Relaxed structures: amorphous SiO2/HfO2 with an oxide layer of 50% Ge and 50% Sn

Each slab has the added oxide between SiO2 below and HfO2 above. Learned potentials melted, quenched and relaxed it. DFT then relaxed only its middle, for up to 12 steps.

A slab (Ge4Hf24O112Si24Sn4), relaxed in r2SCAN:
168
Lattice="10.5 0 0 0 10.5 0 0 0 29" pbc="T T F"
O 6.755 5.609 5.186
O 3.919 6.022 5.176
O 9.316 6.219 5.194
O 10.026 8.776 5.193
O 8.464 3.611 5.361
O 1.366 6.71 5.359
O 8.96 0.891 5.575
Si 8.218 5.173 5.76
Si 10.4 7.28 5.761
O 2.693 2.35 5.873
O 5.055 3.831 5.927
Si 5.292 5.45 5.86
O 0.951 0.298 6.04
Si 9.948 10.167 6.043
Si 2.692 6.386 6.211
Si 8.991 2.382 6.28
Si 4.161 2.634 6.545
O 4.995 1.237 6.568
Si 1.38 1.749 6.639
O 0.071 2.704 6.552
O 3.12 7.67 7.105
O 5.401 6.365 7.227
O 5.299 9.043 7.179
O 2.547 5.173 7.304
O 8.339 5.241 7.379
O 10.437 7.407 7.391
O 9.418 9.768 7.541
O 8.08 2.36 7.634
Si 5.199 0.071 7.694
Si 4.609 7.704 7.762
O 3.86 3.095 8.067
O 1.715 1.569 8.202
O 6.625 0.3 8.401
Si 9.597 8.398 8.391
Si 3.162 4.442 8.632
O 3.906 0.121 8.672
O 8.208 7.57 8.66
Si 8.342 5.941 8.819
Si 7.514 1.54 8.957
Si 2.652 0.913 9.366
O 4.488 7.795 9.392
O 9.825 5.717 9.54
O 1.9 4.116 9.561
O 4.147 5.311 9.557
O 2.034 6.892 9.56
O 7.163 5.306 9.697
O 6.596 2.645 9.756
O 10.413 8.259 9.776
O 8.548 0.822 10.017
Si 3.536 6.714 10.143
Si 0.513 6.765 10.102
O 1.713 0.013 10.332
O 3.092 2.031 10.48
Si 7.078 3.953 10.601
Si 2.147 3.273 10.926
O 8.546 3.585 11.084
O 0.647 3.023 11.412
Si 8.771 0.153 11.497
O 0.692 6.143 11.575
O 7.698 9.446 11.692
O 10.191 9.914 11.726
O 3.496 6.668 11.761
O 6.125 4.311 11.88
Sn 9.983 4.593 11.882
Si 1.222 10.383 11.889
O 3.016 4.079 12.019
O 6.247 6.935 12.277
O 8.737 1.316 12.65
O 2.325 9.441 12.576
Si 3.153 5.462 12.821
O 8.808 5.934 12.765
Ge 6.911 8.457 12.88
Si 6.004 5.492 12.963
O 1.103 1.076 13.063
O 5.561 9.454 13.268
Ge 10.12 1.876 13.592
O 4.549 5.368 13.716
O 10.2 3.663 13.756
O 1.952 5.599 13.858
Hf 3.765 9.576 13.908
Si 8.335 6.282 14.248
O 7.869 7.862 14.248
O 6.923 5.306 14.359
O 3.578 7.907 14.79
O 9.709 1.408 15.238
Hf 0.697 5.027 15.225
O 4.671 3.046 15.282
O 3.895 0.338 15.413
O 9.357 5.88 15.409
O 6.692 0.941 15.589
Ge 5.066 1.489 15.96
O 1.327 3.419 16.106
Hf 5.482 4.643 16.111
Sn 8.247 1.862 16.449
O 1.565 6.521 16.353
O 5.719 6.656 16.386
Hf 3.568 7.239 16.571
O 6.955 3.409 16.788
O 3.714 5.255 17.17
O 4.92 1.839 17.77
O 9.3 3.145 17.76
O 2.294 8.505 17.833
O 10.21 0.984 17.891
O 2.235 1.109 17.939
Hf 0.961 2.825 17.89
O 4.719 8.305 17.911
O 10.243 8.325 17.983
O 0.383 4.883 18.22
Sn 0.994 6.754 18.247
O 7.4 1.288 18.301
O 5.726 4.671 18.326
Hf 6.285 7.022 18.311
Hf 1.014 10.029 18.408
Ge 6.358 2.899 18.578
O 8.095 6.209 18.808
O 7.249 8.694 18.868
O 2.603 3.28 19.185
Hf 3.855 4.836 19.289
Hf 3.658 1.31 19.426
Hf 9.187 4.651 19.371
O 2.631 6.512 19.403
Hf 9.007 1.494 19.493
Sn 8.965 8.165 19.53
Hf 3.644 8.514 19.569
O 7.704 3.26 19.773
O 5.101 6.676 19.947
O 2.288 10.064 19.932
O 5.055 2.912 19.961
O 10.386 2.93 19.997
O 10.289 6.63 20.007
O 9.975 10.049 19.953
O 4.835 10.163 19.952
O 3.826 1.316 21.62
O 9.076 1.321 21.618
O 3.83 4.817 21.621
O 9.079 4.822 21.62
O 3.832 8.322 21.623
O 9.083 8.314 21.621
O 1.101 1.316 21.814
O 6.35 1.317 21.817
O 1.105 4.817 21.816
O 6.354 4.818 21.815
O 1.109 8.316 21.815
O 6.357 8.315 21.817
Hf 5.236 3.067 22.104
Hf 10.487 3.067 22.102
Hf 5.24 6.566 22.105
Hf 10.489 6.567 22.105
Hf 5.237 10.065 22.105
Hf 10.489 10.065 22.101
Hf 2.572 1.315 23.203
Hf 7.821 1.317 23.202
Hf 2.572 4.814 23.205
Hf 7.824 4.817 23.204
Hf 2.575 8.315 23.206
Hf 7.826 8.315 23.205
O 1.423 3.064 23.631
O 3.863 3.066 23.573
O 6.673 3.068 23.632
O 9.114 3.069 23.57
O 1.426 6.566 23.634
O 3.867 6.564 23.574
O 6.677 6.566 23.634
O 9.117 6.566 23.576
O 1.425 10.064 23.63
O 3.867 10.067 23.578
O 6.675 10.065 23.631
O 9.116 10.069 23.569

A slab (Ge4Hf24O112Si24Sn4), relaxed in r2SCAN:
168
Lattice="10.5 0 0 0 10.5 0 0 0 29" pbc="T T F"
O 10.116 6.56 5.242
O 10.09 9.16 5.173
O 9.346 1.275 5.257
O 9.196 4.045 5.388
O 2.081 8.043 5.482
Si 0.441 7.893 5.754
O 7.469 5.895 5.923
Si 9.2 10.285 5.948
Si 9.087 5.543 6.033
O 7.614 9.796 6.045
O 4.703 9.292 6.072
O 5.853 1.203 6.239
Si 9.341 2.633 6.177
O 4.55 5.86 6.229
Si 3.198 8.731 6.554
Si 6.062 10.117 6.584
O 5.995 3.833 6.7
Si 6.083 5.442 6.696
O 0.166 2.857 7.079
O 2.293 9.936 7.148
Si 6.465 2.39 7.182
O 8.076 2.392 7.157
Si 3.392 6.002 7.43
O 0.282 7.858 7.395
O 10.027 10.475 7.354
O 1.754 5.787 7.497
O 9.614 5.577 7.61
O 3.493 7.612 7.707
Si 1.002 10.329 8.048
O 6.267 6.156 8.139
Si 0.398 6.431 8.206
O 6.15 9.936 8.2
O 3.85 4.76 8.4
O 1.461 1.271 8.629
Si 0.568 2.601 8.621
O 6.029 2.026 8.699
O 1.473 3.807 9.24
Si 6.376 0.565 9.368
O 1.017 9.427 9.418
O 9.811 2.414 9.633
Si 2.951 4.289 9.692
Si 6.55 6.07 9.711
O 0.162 6.723 9.739
O 7.931 0.558 9.8
O 8.007 6.662 10.043
O 6.609 4.532 10.201
O 5.332 6.845 10.443
Si 8.872 1.569 10.646
O 3.649 3.125 10.563
O 5.494 0.314 10.698
O 2.93 5.575 10.666
Si 9.392 7.152 10.685
O 2.997 8.079 10.662
Si 1.949 9.294 10.734
O 2.911 0.078 10.849
O 9.122 8.717 10.958
Si 3.86 6.822 11.138
O 7.897 2.591 11.428
Si 6.954 3.863 11.632
Si 4.244 0.248 11.72
O 9.722 0.766 11.776
Si 4.054 3.082 12.128
O 9.922 6.532 12.065
O 1.069 9.17 12.095
Ge 9.876 9.586 12.277
O 5.571 3.519 12.352
O 3.974 1.564 12.61
O 7.593 4.908 12.677
O 4.098 6.763 12.722
O 4.488 9.683 12.93
O 3.121 3.934 13.118
O 10.312 3.515 13.193
Sn 9.381 5.21 13.312
O 9.266 9.182 13.845
Sn 5.263 6.92 14.263
O 8.628 1.59 14.426
O 7.172 7.053 14.362
O 1.083 1.345 14.546
Ge 10.172 2.385 14.513
Si 4.594 10.033 14.539
Si 3.289 4.484 14.628
O 5.772 0.645 14.704
O 2.048 5.446 14.909
O 9.772 6.281 14.889
O 4.693 5.203 14.995
O 4.694 8.549 15.206
O 3.297 0.145 15.31
Hf 8.623 7.976 15.352
O 3.285 3.151 15.647
Sn 7.412 0.795 15.715
Ge 2.405 1.576 15.665
O 10.341 3.283 15.978
Hf 0.946 6.544 16.123
O 7.366 9.387 16.114
O 10.487 8.345 16.45
O 8.173 7.185 17.322
O 2.127 1.748 17.398
O 7.948 1.682 17.391
O 2.326 7.138 17.454
O 10.47 5.775 17.57
O 5.243 2.116 17.741
O 5.207 7.431 17.809
Hf 10.481 3.674 17.88
O 8.553 4.331 17.928
O 1.889 4.412 17.884
O 5.236 4.639 17.891
O 5.096 9.912 17.855
O 1.666 9.661 18.024
Hf 3.604 3.386 18.097
Hf 6.879 8.626 18.094
O 8.909 9.693 18.108
Sn 3.536 8.608 18.2
Ge 0.012 8.897 18.234
Hf 6.832 3.376 18.284
O 10.407 1.989 19.036
Hf 8.756 6.095 19.078
Hf 1.733 0.808 19.309
Hf 5.193 0.825 19.334
Hf 8.691 0.807 19.332
Hf 1.724 6.03 19.263
O 10.487 7.483 19.318
Hf 5.234 6.098 19.357
O 3.418 2.045 19.58
O 7.061 7.255 19.578
O 6.988 2.035 19.733
O 3.418 7.258 19.706
O 6.933 10.021 19.698
O 3.494 4.749 19.753
O 6.939 4.775 19.794
O 10.481 4.815 19.8
O 3.454 10.043 19.779
O 0.027 10.113 19.828
O 1.716 0.683 21.44
O 5.228 0.678 21.445
O 8.728 0.683 21.442
O 1.711 5.931 21.438
O 5.227 5.928 21.439
O 8.715 5.934 21.441
O 1.717 3.408 21.631
O 5.22 3.402 21.629
O 8.717 3.407 21.633
O 1.722 8.658 21.627
O 5.224 8.655 21.632
O 8.723 8.656 21.638
Hf 3.468 4.521 21.919
Hf 6.968 4.525 21.923
Hf 10.466 4.526 21.922
Hf 3.473 9.774 21.924
Hf 6.975 9.773 21.927
Hf 10.473 9.778 21.924
Hf 1.717 1.941 23.023
Hf 5.22 1.94 23.024
Hf 8.72 1.94 23.024
Hf 1.719 7.191 23.018
Hf 5.222 7.188 23.021
Hf 8.721 7.188 23.025
O 3.47 0.649 23.391
O 6.976 0.65 23.395
O 10.473 0.65 23.398
O 3.469 3.09 23.449
O 3.469 5.898 23.383
O 6.97 5.898 23.397
O 10.466 5.899 23.393
O 3.47 8.338 23.449
O 6.966 3.091 23.453
O 10.467 3.092 23.451
O 6.97 8.34 23.454
O 10.475 8.341 23.451

A slab (Ge4Hf24O112Si24Sn4), relaxed in r2SCAN:
168
Lattice="10.5 0 0 0 10.5 0 0 0 29" pbc="T T F"
O 8.869 8.301 5.105
O 10.175 5.834 5.226
O 0.759 0.532 5.363
O 0.396 3.266 5.408
O 6.502 7.397 5.352
O 6.655 10.052 5.355
O 6.299 2.237 5.492
O 8.28 4 5.507
O 0.887 8.255 5.667
Si 7.415 8.677 5.75
Si 10.03 7.358 5.793
Si 9.808 4.388 5.901
O 5.803 4.938 5.904
Si 6.811 3.659 6.098
Si 0.844 1.93 6.213
Si 6.358 0.833 6.336
Si 0.954 9.727 6.348
Si 6.037 6.415 6.548
O 2.39 1.992 6.776
O 2.43 9.941 7.016
O 4.859 0.7 7.053
O 7.738 0.859 7.235
O 4.779 7.23 7.189
O 10.222 1.77 7.413
O 9.678 7.114 7.356
O 7.6 8.695 7.392
O 10.159 9.803 7.37
Si 3.263 0.778 7.487
O 9.866 4.404 7.516
O 6.827 3.411 7.695
O 7.197 6.24 7.706
Si 9.21 0.554 7.882
Si 8.287 7.394 8.125
O 2.878 5.903 8.257
O 4.265 3.652 8.514
Si 3.914 7.117 8.533
O 1.559 3.723 8.595
Si 0.041 4.141 8.936
O 3.195 1.186 9.02
Si 5.811 3.444 8.951
Si 2.928 4.437 8.987
O 3.014 8.315 9.154
O 8.991 0.237 9.442
O 6.025 2.03 9.688
O 8.696 7.446 9.676
O 10.415 5.47 9.846
O 4.956 6.823 9.773
O 9.918 2.988 9.861
O 6.106 4.569 10.062
O 1.693 10.152 10.441
Si 2.925 0.709 10.504
Si 9.961 6.833 10.546
Si 2.11 8.605 10.472
O 2.877 4.514 10.607
O 0.778 7.755 10.55
Si 5.653 5.87 10.903
O 4.292 10.414 10.939
Si 8.77 0.115 11.041
Si 6.595 1.957 11.2
O 7.218 0.478 11.388
Si 9.46 2.75 11.39
O 7.846 2.989 11.405
O 2.621 1.813 11.607
O 7.025 6.339 11.612
O 9.754 1.202 11.736
O 8.96 9.167 11.686
O 3.042 8.443 11.896
Si 3.086 4.999 12.124
O 4.586 5.614 12.111
O 9.445 6.645 12.092
O 5.744 8.591 12.197
Si 4.416 9.413 12.208
O 5.492 2.368 12.258
O 10.02 3.798 12.476
O 1.95 6.048 12.548
Sn 7.596 8.039 12.489
Sn 8.708 5.095 13.148
Sn 3.833 1.861 13.166
O 3.004 3.858 13.313
O 4.206 10.382 13.511
O 6.913 4.542 13.694
Sn 2.171 7.547 13.774
O 0.747 8.793 13.964
O 7.644 1.863 14.448
O 7.705 7.655 14.36
O 3.877 8.063 14.613
Ge 6.54 3.172 14.682
O 4.886 2.653 14.775
O 2.736 1.54 14.924
O 9.307 5.576 14.926
O 9.263 10.448 15.152
Hf 2.795 3.489 15.336
O 2.06 6.374 15.508
Ge 7.755 0.574 15.639
O 6.373 10.023 15.701
Hf 0.289 9.424 15.816
Hf 3.973 10.206 15.769
O 1.025 3.805 15.945
Hf 0.299 5.622 16.309
Hf 8.03 7.128 16.251
O 2.2 9.61 16.305
O 6.825 3.543 16.4
O 4.056 4.69 16.388
Hf 3.986 6.945 16.382
O 10.064 7.686 16.375
O 6.024 6.297 16.503
O 4.761 8.662 16.942
Ge 5.702 4.63 17.101
O 4.655 0.637 17.388
O 7.713 0.872 17.417
O 8.744 5.594 17.4
O 7.67 8.364 17.8
O 10.255 10.357 17.809
Hf 6.09 9.858 17.923
O 0.758 5.6 18.207
O 3.536 6.767 18.304
O 5.572 4.674 18.793
Hf 8.86 1.097 19.089
O 8.92 3.057 19.165
Hf 9.028 4.999 19.248
Ge 0.356 9.425 19.189
O 1.828 8.564 19.322
O 9.735 8.104 19.534
O 5.781 8.302 19.482
Hf 5.053 6.421 19.68
Hf 1.69 6.577 19.69
O 7.409 10.33 19.824
O 7.315 6.123 20.019
Hf 7.83 8.178 20.001
O 10.347 0.245 20.26
O 10.478 5.593 20.424
O 3.328 5.665 20.41
O 1.644 1.678 21.945
O 5.147 1.673 21.944
O 8.652 1.677 21.949
O 1.647 6.929 21.957
O 5.149 6.924 21.954
O 8.655 6.926 21.953
O 5.147 4.397 22.143
O 8.652 4.4 22.148
O 1.651 9.649 22.145
O 5.152 9.647 22.139
O 8.656 9.649 22.142
O 1.651 4.402 22.153
Hf 3.402 0.264 22.424
Hf 6.903 0.264 22.428
Hf 10.403 0.268 22.431
Hf 3.4 5.515 22.44
Hf 6.9 5.515 22.434
Hf 10.402 5.518 22.441
Hf 1.649 2.926 23.535
Hf 5.148 2.926 23.53
Hf 8.65 2.929 23.535
Hf 1.652 8.182 23.54
Hf 5.153 8.18 23.535
Hf 8.654 8.18 23.535
O 3.397 1.633 23.896
O 6.899 1.633 23.901
O 10.399 1.636 23.905
O 3.402 6.887 23.911
O 6.905 6.884 23.905
O 10.401 6.888 23.915
O 3.401 4.075 23.968
O 6.896 4.075 23.958
O 10.399 4.077 23.967
O 3.405 9.329 23.958
O 6.903 9.327 23.956
O 10.403 9.332 23.963

A slab (Ge4Hf24O112Si24Sn4), relaxed in r2SCAN:
168
Lattice="10.5 0 0 0 10.5 0 0 0 29" pbc="T T F"
O 4.819 0.511 5.131
O 2.461 5.691 5.295
O 5.513 8.206 5.283
O 7.657 6.452 5.436
O 1.726 8.403 5.398
O 7.354 10.024 5.399
O 10.147 10.12 5.371
O 2.208 0.648 5.459
O 3.628 3.132 5.485
O 5.112 5.533 5.472
O 10.402 6.494 5.665
Si 5.764 9.775 5.727
Si 3.611 1.467 5.808
Si 3.704 4.766 5.898
Si 6.106 6.777 5.875
Si 1.471 6.856 5.933
Si 1.202 9.896 5.878
Si 8.765 9.824 6.216
Si 8.962 6.721 6.407
O 8.879 8.307 6.812
O 5.441 9.821 7.334
O 8.666 0.412 7.406
O 3.866 1.414 7.408
O 3.632 4.993 7.518
O 1.766 6.825 7.542
O 6.324 6.992 7.481
O 1.096 9.805 7.482
O 8.414 3.063 7.553
O 8.94 5.704 7.687
Si 5.03 0.634 8.225
Si 7.987 1.631 8.202
O 6.371 1.542 8.275
Si 3.048 6.274 8.363
Si 8.961 4.293 8.483
O 1.345 1.621 8.554
O 4.09 7.516 8.561
O 0.04 3.918 8.844
Si 1.24 0.029 8.882
Si 5.623 7.255 8.896
Si 1.115 2.885 9.548
O 4.659 0.479 9.737
O 2.436 9.844 9.747
O 2.594 3.482 9.846
O 7.951 4.407 9.751
O 5.775 5.949 9.799
O 2.481 6.004 9.837
O 6.014 8.496 9.825
O 8.351 1.689 9.852
O 10.484 10.402 9.902
O 5.338 3.511 10.037
Si 6.473 4.642 10.396
O 8.093 7.22 10.59
O 0.261 7.251 10.627
Si 3.901 3.463 10.809
O 7.815 9.882 10.834
O 0.6 2.247 10.972
Si 1.734 6.746 11.039
Si 7.119 8.461 10.987
Si 0.258 0.683 11.302
Si 4.811 0.82 11.296
Si 7.901 0.956 11.259
Si 2.652 9.57 11.351
O 3.863 2.079 11.647
O 2.605 7.984 11.614
O 6.329 1.162 11.674
Ge 9.42 6.99 11.698
O 3.989 4.672 11.87
O 6.64 4.746 12.003
O 4.075 10.044 11.969
O 9.371 0.676 12.14
O 1.442 10.398 12.081
O 1.464 5.738 12.259
O 9.433 5.451 12.516
O 6.633 8.204 12.539
O 9.204 8.329 12.822
O 8.006 2.307 12.987
Sn 8.078 4.25 13.188
Sn 2.865 5.081 13.358
Si 7.788 8.505 13.673
O 7.581 10.029 14.154
Sn 8.921 0.933 14.309
O 0.373 7.117 14.605
O 0.009 10.269 14.597
O 2.491 3.793 14.719
O 3.525 6.306 14.792
O 7.895 7.479 14.908
O 9.999 2.399 15.091
O 8.269 4.732 15.127
Ge 0.642 8.779 15.107
O 2.386 8.952 15.237
Hf 9.396 6.528 15.834
Ge 3.465 7.741 15.859
O 7.719 1.683 16.178
Hf 9.026 3.337 16.438
Hf 2.763 4.771 16.411
O 4.924 8.477 16.398
O 0.2 4.896 16.462
O 10.244 8.41 16.657
O 4.616 4.406 16.754
O 2.945 6.731 17.235
Sn 6.507 1.377 17.793
O 8.982 6.138 17.822
O 2.063 10.058 17.947
O 7.059 3.346 18.019
O 7.291 9.989 17.955
O 2.065 3.838 18.069
Hf 5.734 8.659 18.212
O 6.464 6.775 18.252
O 4.878 0.416 18.412
O 9.699 3.216 18.362
Hf 5.503 4.833 18.451
Hf 0.431 9.028 18.47
Hf 0.284 5.055 18.555
O 0.961 6.931 18.712
O 9.958 0.213 18.914
O 4.499 3.228 19.347
O 4.125 8.58 19.38
Hf 3.106 10.444 19.484
O 4.244 5.782 19.552
Hf 8.109 6.757 19.59
Hf 2.79 7.019 19.596
Ge 2.81 3.393 19.731
Hf 8.281 3.47 19.742
O 9.358 8.343 19.659
Hf 8.324 10.13 19.728
O 7.338 1.562 19.903
O 2.139 1.75 20.058
O 6.922 4.983 20.125
O 9.451 5.144 20.103
O 6.885 8.563 20.139
O 1.786 4.914 20.177
O 1.729 8.845 20.186
O 2.913 3.362 21.786
O 8.166 3.363 21.803
O 2.909 6.861 21.785
O 8.161 6.866 21.803
O 2.914 10.375 21.787
O 8.17 10.372 21.804
O 0.383 3.362 21.99
O 5.64 3.365 21.996
O 0.381 6.861 21.986
O 5.635 6.866 21.989
O 0.386 10.364 21.991
O 5.641 10.367 21.995
Hf 1.501 1.614 22.272
Hf 6.755 1.616 22.289
Hf 1.497 5.112 22.269
Hf 6.751 5.115 22.285
Hf 1.496 8.613 22.268
Hf 6.75 8.616 22.286
Hf 4.16 3.364 23.376
Hf 9.418 3.36 23.386
Hf 4.159 6.864 23.374
Hf 9.415 6.861 23.385
Hf 4.163 10.367 23.374
Hf 9.42 10.363 23.387
O 2.87 1.619 23.747
O 2.866 5.116 23.743
O 2.867 8.616 23.737
O 0.067 1.611 23.807
O 5.31 1.614 23.808
O 8.124 1.615 23.765
O 0.063 5.111 23.804
O 5.306 5.117 23.804
O 8.12 5.114 23.759
O 0.063 8.609 23.802
O 5.305 8.615 23.805
O 8.12 8.615 23.76

A slab (Ge4Hf24O112Si24Sn4), relaxed in r2SCAN:
168
Lattice="10.5 0 0 0 10.5 0 0 0 29" pbc="T T F"
O 3.666 2.724 5.236
O 3.032 5.545 5.159
O 1.016 7.548 5.194
O 10.329 9.98 5.384
O 8.821 7.913 5.46
O 4.324 0.111 5.62
O 6.169 8.656 5.584
O 1.853 0.997 5.767
O 6.963 6.157 5.824
Si 2.386 6.914 5.841
O 3.54 8.05 5.822
O 9.912 2.078 5.88
Si 3.625 4.202 5.925
Si 10.304 8.427 5.862
Si 3.38 1.358 6.087
Si 7.364 7.682 6.128
Si 0.332 0.782 6.203
Si 4.714 9.126 6.165
O 7.902 3.769 6.312
O 5.187 4.408 6.293
O 10.488 4.592 6.604
Si 9.413 3.357 6.748
Si 6.7 4.818 6.67
O 2.556 3.998 7.149
O 1.871 6.428 7.325
O 10.494 8.426 7.492
Si 1.29 4.928 7.561
O 3.558 1.579 7.694
O 7.48 7.823 7.727
O 0.295 0.471 7.806
O 4.841 9.188 7.766
O 9.469 2.91 8.308
O 6.757 5.049 8.281
Si 10.331 9.633 8.582
O 4.723 3.605 8.908
O 8.754 9.756 8.856
Si 4.144 2.096 9.111
O 0.851 4.55 9.081
Si 7.85 8.455 9.158
Si 5.576 4.878 9.329
Si 5.147 9.722 9.299
O 5.17 0.851 9.424
Si 10.276 3.426 9.593
O 4.448 6.058 9.597
O 6.532 9.079 9.801
O 0.473 9.823 10.06
O 0.512 2.123 10.201
O 8.583 7.418 10.162
O 3.121 2.295 10.362
O 4.224 9.153 10.527
O 9.213 4.062 10.643
O 5.991 4.843 10.916
Si 0.364 0.708 10.965
Si 4.557 5.657 11.213
O 9.428 0.858 11.726
O 3.46 4.589 11.691
Si 3.241 2.978 11.849
O 1.615 0.484 11.932
Si 4.603 8.599 12.015
O 10.473 5.808 12.076
O 4.672 6.969 12.107
Sn 9.302 7.484 12.063
Si 9.37 4.627 12.165
O 4.524 2.174 12.462
O 7.175 2.167 12.533
Si 8.727 1.818 12.842
O 5.992 9.089 12.776
O 2.01 2.822 12.891
O 8.148 5.574 12.854
O 3.316 8.966 12.904
O 9.484 3.269 13.049
Ge 2.231 10.216 13.327
Si 5.816 2.553 13.352
O 5.625 4.152 13.587
O 0.881 9.353 14.002
O 8.816 0.982 14.202
Sn 6.865 5.38 14.403
O 2.688 0.898 14.536
Ge 6.12 8.905 14.561
Ge 1.896 2.801 14.683
O 2.069 4.596 14.701
O 5.828 1.736 14.75
O 6.339 7.182 14.872
O 0.828 7.018 15.103
O 4.674 9.628 15.118
Si 1.048 8.573 15.409
O 0.376 2.48 15.512
O 7.333 9.539 15.708
Sn 4.375 0.966 15.841
Ge 1.318 5.558 15.901
Hf 8.88 0.353 16.008
O 3.16 2.664 16.047
O 7.197 4.414 16.022
O 10.226 9.199 16.207
O 2.381 8.77 16.256
O 10.33 5.029 16.587
O 8.299 1.999 17.155
Hf 10.087 3.207 17.291
O 2.379 5.511 17.363
O 5.092 2.292 17.542
O 10.432 0.914 17.63
O 4.551 10.386 17.605
Hf 6.705 3.63 17.809
O 5.038 4.863 17.812
O 5.054 7.808 17.848
Hf 3.396 3.592 17.908
O 8.366 10.067 17.956
Hf 3.201 8.787 18.108
O 1.378 3.191 18.226
O 8.554 4.326 18.229
Hf 6.855 8.662 18.239
Sn 10.231 9.085 18.231
O 8.764 7.616 18.258
O 1.687 10.38 18.261
O 1.149 7.776 18.468
Hf 4.961 0.996 19.293
Hf 1.651 6.026 19.305
Hf 4.995 6.235 19.322
Hf 8.461 1.1 19.357
Hf 1.257 1.461 19.42
O 3.27 2.119 19.398
O 6.744 2.117 19.414
Hf 8.433 5.93 19.378
O 9.932 2.385 19.62
O 3.274 7.299 19.559
O 6.754 7.268 19.629
O 6.557 10.018 19.722
O 3.26 4.783 19.77
O 6.655 4.809 19.773
O 10.315 5.346 19.83
O 3.4 9.998 19.821
O 10.126 10.161 19.899
O 1.46 0.78 21.468
O 4.968 0.782 21.463
O 8.47 0.776 21.472
O 1.457 6.028 21.468
O 4.966 6.027 21.464
O 8.462 6.027 21.468
O 4.969 8.757 21.648
O 1.461 3.503 21.657
O 4.964 3.506 21.657
O 8.461 3.499 21.657
O 1.465 8.755 21.66
O 8.471 8.752 21.66
Hf 3.211 4.623 21.95
Hf 10.21 4.622 21.95
Hf 3.218 9.875 21.946
Hf 6.721 9.875 21.946
Hf 6.715 4.624 21.951
Hf 10.218 9.875 21.957
Hf 1.463 2.039 23.049
Hf 4.965 2.04 23.047
Hf 1.462 7.289 23.049
Hf 4.965 7.292 23.041
Hf 8.464 7.287 23.05
Hf 8.463 2.038 23.053
O 10.218 0.75 23.429
O 3.219 0.751 23.414
O 6.715 0.751 23.416
O 3.213 6.003 23.414
O 6.715 6.001 23.42
O 10.212 5.998 23.42
O 3.212 3.191 23.477
O 6.713 3.192 23.481
O 10.212 3.19 23.477
O 3.218 8.442 23.471
O 6.713 8.443 23.472
O 10.215 8.44 23.485
